Relaxed crystal structures

Tl2ZrO3 (P21/m), relaxed in r2SCAN:
{"group": "P2_1/m", "cell": {"a": 9.189, "b": 3.324, "c": 8.031, "beta": 103.26}, "sites": [["Tl", "2e", 0.1101, 0.25, 0.3292], ["Tl", "2e", 0.2584, 0.25, -0.0673], ["Zr", "2e", 0.5504, 0.25, 0.6894], ["O", "2e", 0.3808, 0.25, 0.462], ["O", "2e", 0.5089, 0.25, 0.1872], ["O", "2e", 0.7672, 0.25, 0.8259]]}

Tl2ZrO3 (Pnma), relaxed in r2SCAN:
{"group": "Pnma", "cell": {"a": 14.693, "b": 3.291, "c": 9.685}, "sites": [["Tl", "4c", 0.9177, 0.25, 0.3413], ["Tl", "4c", 0.7005, 0.25, 0.1729], ["Zr", "4c", 0.1012, 0.25, 0.9876], ["O", "4c", 0.9806, 0.25, 0.1067], ["O", "4c", 0.8354, 0.25, 0.9288], ["O", "4c", 0.1706, 0.25, 0.8032]]}

Tl2ZrO3 (Pnma), relaxed in r2SCAN:
{"group": "Pnma", "cell": {"a": 10.363, "b": 3.296, "c": 12.61}, "sites": [["Tl", "4c", 0.1431, 0.25, 0.1078], ["Tl", "4c", 0.2937, 0.25, 0.3481], ["Zr", "4c", 0.0345, 0.25, 0.6132], ["O", "4c", 0.0487, 0.25, 0.3091], ["O", "4c", 0.2059, 0.25, 0.6929], ["O", "4c", 0.397, 0.25, 0.0152]]}
